Relaxed structures from a DFT study of these cases:
- the reaction Hf(tfac)3* + Htfac(g) → Hf(tfac)4* + H* (on O) (tfac = trifluoroacetylacetonate) at a top Hf atom (originally bonded to 6 O) on bare monoclinic HfO2(-111)
- the reaction Hf(tfac)4* + 4 H* (on O) → Hf vacancy holding 4 H + Hf(tfac)4(g) (tfac = trifluoroacetylacetonate) at a top Hf atom (originally bonded to 6 O) on bare monoclinic HfO2(-111)
- the reaction Hf* + 4 Htfac(g) → Hf vacancy holding 4 H + Hf(tfac)4(g) (tfac = trifluoroacetylacetonate) at a top Hf atom (originally bonded to 6 O) on bare monoclinic HfO2(-111)
- the etch reaction HfO2(s) + 4 Htfac(g) → Hf(tfac)4(g) + 2 H2O(g) (tfac = trifluoroacetylacetonate) of bulk HfO2 (P21/c)
- a top Hf atom (originally bonded to 6 O) carrying 3 tfac (the surface has 3 H on its O atoms; tfac = trifluoroacetylacetonate) on bare monoclinic HfO2(-111)
- a top Hf atom (originally bonded to 6 O) carrying 4 tfac (the surface has 4 H on its O atoms; tfac = trifluoroacetylacetonate) on bare monoclinic HfO2(-111)

They can include metastable forms and reference structures, such as a clean host or a free molecule. Learned potentials proposed many of the starting structures, and made any amorphous part.

A slab (C20F12H20Hf36O80), relaxed in r2SCAN+rVV10 with the first 36 atoms held:
168
Lattice="11.8704 0 0 -4.9449 11.0328 0 0 0 27.5" pbc="T T F"
O 7.925 3.174 6
O 2.319 6.852 6
O -3.286 10.529 6
O 10.59 0.415 6.448
O 4.985 4.093 6.448
O -0.62 7.771 6.448
O 4.385 0.5 6.553
O -1.22 4.177 6.553
O 5.045 7.855 6.553
O 8.164 0.628 6.949
Hf 9.442 2.306 6.904
O 2.559 4.306 6.949
Hf 3.837 5.984 6.904
O -3.046 7.983 6.949
Hf -1.768 9.662 6.904
O 1.771 1.988 7.136
O 8.036 5.665 7.136
O 2.431 9.343 7.136
Hf 3.791 2.556 7.16
Hf -1.815 6.234 7.16
Hf 4.451 9.911 7.16
Hf 6.25 0.095 7.445
Hf 0.579 0.316 7.425
Hf 0.645 3.773 7.445
Hf 6.844 3.994 7.425
Hf 6.91 7.45 7.445
Hf 1.239 7.671 7.425
O 5.826 2.099 7.943
O 0.221 5.776 7.943
O 6.486 9.454 7.943
O -0.571 2.208 8.154
O 5.695 5.886 8.154
O 0.089 9.564 8.154
O 8.513 3.061 8.492
O 2.908 6.738 8.492
O -2.697 10.416 8.492
O 3.726 2.9 9.136
O -1.848 6.584 9.135
O 4.387 10.256 9.119
O 6.633 0.176 9.493
O 1.038 3.855 9.505
O 7.3 7.534 9.496
O 0.236 0.277 9.712
O 6.483 3.943 9.75
O 0.893 7.615 9.744
Hf 6.154 9.379 10.014
Hf 5.479 2.032 10.073
Hf -0.124 5.692 10.051
O 4.202 0.429 10.179
Hf -0.288 2.244 10.244
O -1.391 4.098 10.198
O 4.884 7.779 10.209
Hf 5.972 5.925 10.294
Hf 0.389 9.602 10.253
Hf 8.528 3.501 10.501
Hf 2.94 7.213 10.492
Hf -2.675 10.883 10.489
O 9.652 1.676 10.57
O 4.03 5.352 10.575
O -1.542 9.032 10.587
Hf -2.825 7.472 10.728
Hf 8.35 0.111 10.751
Hf 2.797 3.749 10.768
O 8.054 5.525 10.987
O 2.442 9.192 11.05
O 1.731 1.839 11.087
O -3.981 9.297 11.248
O 7.217 1.915 11.289
O 1.624 5.595 11.301
O 5.153 10.251 11.566
O 4.471 2.851 11.672
O -1.097 6.51 11.691
O 0.469 10.171 12.228
O -0.235 2.709 12.293
O 6 6.292 12.332
O 8.793 3.585 12.616
O 3.293 7.26 12.633
O -2.402 10.926 12.613
H -1.054 3.042 12.695
O -3.178 7.382 12.79
O 8.064 0.052 12.862
O 2.424 3.696 12.896
Hf 7.754 5.377 13.108
Hf 1.45 1.735 13.266
Hf 2.061 5.712 13.331
Hf 2.085 9.161 13.293
Hf -3.586 9.351 13.397
Hf 7.644 2.086 13.472
O 6.445 3.838 13.488
O 0.889 7.488 13.473
Hf 5.161 10.456 13.517
O 0.21 0.116 13.585
O 6.319 8.721 13.593
Hf 4.479 3.24 13.749
Hf -1.14 6.966 13.653
O 5.71 1.491 13.828
Hf -0.5 10.857 13.798
Hf 5.042 7.15 13.959
O -1.575 8.954 14.03
O 9.64 1.337 14.244
O 3.873 5.337 14.243
O 3.229 1.613 14.31
O 0.233 5.327 14.275
O 3.91 9.026 14.313
H 0.022 4.398 14.521
O 9.338 5.627 14.5
H 10.348 1.907 14.594
O 0.981 9.935 14.747
O 0.418 2.642 14.836
O 6.859 6.221 14.81
O -3.854 9.377 15.547
O 7.893 2.717 15.59
H 0.725 2.707 15.742
H 7.026 0.318 15.885
O 4.877 3.391 15.906
O 5.093 7.397 16.12
Hf 8.238 6.004 16.196
H 0.327 0.686 16.282
O -2.033 7.423 16.303
C 8.248 1.986 16.556
H 2.566 2.482 16.608
C -3.466 9.961 16.589
C 7.656 0.622 16.721
H 2.584 8.083 16.686
H 2.788 6.344 16.857
H 3.499 10.91 16.866
H 3.594 1.119 16.966
O 9.657 4.659 17.005
C 0.614 0.03 17.109
C 4.587 2.985 17.052
C -1.662 8.377 17.065
C 4.533 7.469 17.231
C 3.364 2.145 17.265
O 6.959 4.778 17.291
C 3.054 7.308 17.301
C -2.283 9.582 17.273
F 0.254 7.039 17.373
C 9.23 2.363 17.513
H 6.619 10.598 17.479
H 7.048 0.613 17.632
C 9.892 3.567 17.595
O 7.514 7.386 17.632
F 0.377 3.696 17.725
H 1.064 0.592 17.924
C -0.425 8.054 17.909
F 0.401 9.11 18.019
H -1.917 10.207 18.075
H 9.532 1.594 18.21
C 5.375 3.268 18.2
C 6.462 4.11 18.242
H 3.041 2.151 18.305
H 2.663 7.358 18.314
C 5.277 7.727 18.419
C -0.739 3.651 18.502
C 6.649 7.703 18.512
H 5.069 2.82 19.134
F -0.743 4.755 19.245
F -0.784 7.698 19.154
F -0.598 2.597 19.319
H 4.725 7.933 19.325
C 7.087 4.317 19.636
F 8.317 4.832 19.557
F 7.584 9.497 19.729
C 7.27 8.18 19.837
F 8.397 7.531 20.121
F 7.165 3.17 20.328
F 6.34 5.174 20.363
F 6.441 8.063 20.881

A slab (C20F12H20Hf36O80), relaxed in r2SCAN+rVV10 with the first 36 atoms held:
168
Lattice="11.8704 0 0 -4.9449 11.0328 0 0 0 27.5" pbc="T T F"
O 7.925 3.174 6
O 2.319 6.852 6
O -3.286 10.529 6
O 10.59 0.415 6.448
O 4.985 4.093 6.448
O -0.62 7.771 6.448
O 4.385 0.5 6.553
O -1.22 4.177 6.553
O 5.045 7.855 6.553
O 8.164 0.628 6.949
Hf 9.442 2.306 6.904
O 2.559 4.306 6.949
Hf 3.837 5.984 6.904
O -3.046 7.983 6.949
Hf -1.768 9.662 6.904
O 1.771 1.988 7.136
O 8.036 5.665 7.136
O 2.431 9.343 7.136
Hf 3.791 2.556 7.16
Hf -1.815 6.234 7.16
Hf 4.451 9.911 7.16
Hf 6.25 0.095 7.445
Hf 0.579 0.316 7.425
Hf 0.645 3.773 7.445
Hf 6.844 3.994 7.425
Hf 6.91 7.45 7.445
Hf 1.239 7.671 7.425
O 5.826 2.099 7.943
O 0.221 5.776 7.943
O 6.486 9.454 7.943
O -0.571 2.208 8.154
O 5.695 5.886 8.154
O 0.089 9.564 8.154
O 8.513 3.061 8.492
O 2.908 6.738 8.492
O -2.697 10.416 8.492
O 3.729 2.911 9.131
O -1.853 6.589 9.136
O 4.399 10.273 9.127
O 6.641 0.177 9.494
O 1.035 3.86 9.5
O 7.306 7.541 9.497
O 0.235 0.277 9.719
O 6.484 3.941 9.744
O 0.889 7.616 9.745
Hf 6.153 9.382 10.024
Hf 5.483 2.027 10.068
Hf -0.133 5.694 10.056
O 4.2 0.431 10.156
Hf -0.289 2.249 10.245
O -1.4 4.097 10.186
O 4.88 7.78 10.169
Hf 5.976 5.924 10.259
Hf 0.387 9.604 10.252
Hf 8.528 3.505 10.512
Hf 2.938 7.217 10.483
Hf -2.674 10.893 10.486
O 9.662 1.671 10.606
O 4.045 5.352 10.586
O -1.544 9.04 10.596
Hf -2.821 7.47 10.744
Hf 8.357 0.101 10.768
Hf 2.794 3.754 10.76
O 8.036 5.525 11.001
O 2.446 9.194 11.04
O 1.729 1.855 11.077
O 7.222 1.911 11.288
O 1.623 5.589 11.292
O -3.978 9.305 11.267
O 5.148 10.196 11.614
O 4.455 2.832 11.659
O -1.12 6.494 11.695
O 0.501 10.212 12.209
O -0.203 2.773 12.281
O 6.019 6.401 12.289
O 8.79 3.604 12.629
O 3.29 7.257 12.587
O -2.386 10.983 12.606
H -1.019 3.096 12.696
O -3.193 7.394 12.811
O 8.071 0.043 12.886
O 2.448 3.716 12.909
Hf 7.743 5.39 13.139
Hf 1.447 1.755 13.263
Hf 2.052 5.735 13.323
Hf 2.096 9.155 13.284
O 6.409 3.864 13.41
O 0.88 7.492 13.435
Hf -3.555 9.391 13.391
O 0.203 0.14 13.514
Hf 7.647 2.093 13.466
Hf 5.171 10.459 13.575
Hf 4.477 3.244 13.724
Hf -1.159 6.968 13.679
O 5.703 1.519 13.82
O 6.393 8.762 13.787
Hf -0.48 10.877 13.78
Hf 5.078 7.137 13.863
O -1.528 8.978 13.896
O 0.218 5.316 14.243
O 9.618 1.349 14.255
O 3.228 1.635 14.347
O 3.873 5.412 14.262
O 3.935 8.949 14.306
H 0.023 4.396 14.532
O 9.249 5.663 14.538
H 10.321 1.93 14.599
O 0.996 9.938 14.726
O 0.382 2.633 14.823
O 6.747 6.199 14.822
O 7.789 2.737 15.53
O -3.47 9.738 15.588
H 0.524 2.447 15.753
O 4.896 3.485 15.89
H 2.33 3.515 15.961
O -1.709 7.42 16.024
H 7.171 0.145 16.069
Hf 8.211 6.169 16.254
F 0.998 7.287 16.36
F 5.571 10.374 16.376
H 2.312 1.259 16.514
C -2.756 10.205 16.508
C 7.864 2.11 16.625
H 5.962 1.224 16.688
O 6.74 7.802 16.725
C -1.109 8.343 16.683
C 7.001 0.913 16.833
C 4.243 3.818 16.898
C 2.757 3.963 16.856
H 2.511 5.03 16.866
H 0.729 0.64 17.03
O 9.508 4.626 16.951
C -1.548 9.609 16.972
C 1.805 0.489 17.11
C 0.24 7.901 17.276
F 4.283 8.877 17.288
O 6.929 4.993 17.382
C 5.401 9.576 17.47
H -0.934 10.206 17.633
C 8.765 2.469 17.655
H 2.303 3.535 17.75
C 9.554 3.598 17.683
C 6.61 8.647 17.656
H 7.128 0.475 17.821
F 0.949 8.914 17.79
F 0.005 3.587 18.049
H 2.131 0.582 18.145
C 4.874 4.093 18.153
O -3.088 6.983 18.201
C 6.126 4.626 18.297
F 0.024 7.017 18.269
H 8.883 1.763 18.463
F 5.212 10.404 18.508
C -1.178 3.646 18.711
C 7.404 8.797 18.774
H 4.268 4.005 19.044
C -3.404 7.898 19.009
F -1.181 4.777 19.418
H 7.169 9.553 19.507
F 10.683 2.621 19.579
C 6.583 4.928 19.732
F 7.896 4.713 19.886
F 6.355 6.225 20.039
H -1.577 8.303 19.998
C -2.593 7.997 20.261
F 5.943 4.189 20.65
H -2.514 7.006 20.71
H -3.013 8.703 20.974

A molecule (C20F12H16HfO8), relaxed in r2SCAN+rVV10:
57
C20F12H16HfO8
Hf -0.004 0.011 0.004
O -1.488 -0.809 -1.391
C -1.362 -1.491 -2.447
C -2.669 -1.612 -3.236
F -2.531 -2.301 -4.378
F -3.141 -0.394 -3.552
F -3.605 -2.229 -2.497
C -0.223 -2.119 -2.913
C 0.952 -2.127 -2.138
C 2.17 -2.847 -2.615
O 1.045 -1.55 -1.016
H -0.252 -2.655 -3.847
H 2.573 -3.454 -1.805
H 2.929 -2.098 -2.858
H 1.978 -3.46 -3.492
O 0.529 0.91 -1.925
C -0.12 1.637 -2.725
C 0.574 1.802 -4.082
F 1.766 2.394 -3.928
F 0.784 0.603 -4.648
F -0.14 2.539 -4.947
C -1.323 2.277 -2.491
C -1.911 2.24 -1.216
C -3.187 2.973 -0.953
O -1.414 1.611 -0.235
H -1.782 2.857 -3.275
H -3.979 2.233 -0.812
H -3.102 3.531 -0.02
H -3.463 3.637 -1.768
O 2.016 0.731 0.122
C 2.732 1.142 1.079
C 4.222 1.194 0.727
F 4.983 1.604 1.754
F 4.655 -0.018 0.357
F 4.431 2.036 -0.296
C 2.307 1.553 2.327
C 0.935 1.604 2.63
C 0.477 2.143 3.949
O 0.031 1.216 1.837
H 3.03 1.892 3.05
H 0.022 1.327 4.517
H 1.289 2.574 4.53
H -0.303 2.888 3.784
O 0.92 -1.304 1.508
C 0.507 -1.734 2.618
C 1.61 -2.392 3.456
F 1.166 -2.843 4.64
F 2.143 -3.429 2.797
F 2.594 -1.512 3.702
C -0.786 -1.686 3.111
C -1.836 -1.212 2.304
C -3.248 -1.264 2.795
O -1.666 -0.747 1.142
H -1.002 -2.101 4.082
H -3.867 -1.769 2.052
H -3.623 -0.241 2.875
H -3.34 -1.76 3.758

A molecule (C20F12H16HfO8), relaxed in r2SCAN+rVV10:
57
C20F12H16HfO8
Hf -0.011 -0.002 -0.006
O 0.652 -2.086 -0.228
C 0.034 -3.181 -0.141
C 0.969 -4.396 -0.108
F 0.309 -5.561 -0.022
F 1.791 -4.317 0.953
F 1.729 -4.435 -1.21
C -1.335 -3.372 -0.086
C -2.212 -2.284 -0.214
C -3.691 -2.5 -0.201
O -1.823 -1.086 -0.357
H -1.731 -4.37 0.004
H -3.959 -3.553 -0.228
H -4.143 -1.973 -1.042
H -4.092 -2.05 0.711
O 0.88 2.014 -0.123
C 0.387 3.162 0.035
C 1.318 4.287 -0.433
F 2.502 4.21 0.185
F 1.537 4.18 -1.756
F 0.814 5.511 -0.206
C -0.85 3.481 0.572
C -1.676 2.477 1.104
C -2.962 2.834 1.778
O -1.387 1.246 1.071
H -1.141 4.516 0.659
H -2.975 2.395 2.777
H -3.784 2.376 1.222
H -3.119 3.908 1.841
O 1.285 -0.13 -1.708
C 1.379 0.534 -2.78
C 2.691 0.274 -3.526
F 2.801 0.998 -4.651
F 3.738 0.572 -2.745
F 2.786 -1.021 -3.864
C 0.446 1.397 -3.316
C -0.803 1.576 -2.692
C -1.839 2.452 -3.326
O -1.12 1.03 -1.598
H 0.654 1.895 -4.249
H -1.97 3.338 -2.699
H -2.795 1.928 -3.343
H -1.564 2.765 -4.33
O -0.437 -0.94 1.939
C 0.317 -1.501 2.782
C -0.461 -2.248 3.871
F -1.259 -1.401 4.54
F -1.242 -3.192 3.321
F 0.336 -2.851 4.765
C 1.699 -1.49 2.817
C 2.428 -0.724 1.892
C 3.919 -0.671 1.957
O 1.884 -0.039 0.977
H 2.217 -2.03 3.592
H 4.314 -1.163 1.064
H 4.246 0.369 1.915
H 4.317 -1.158 2.843
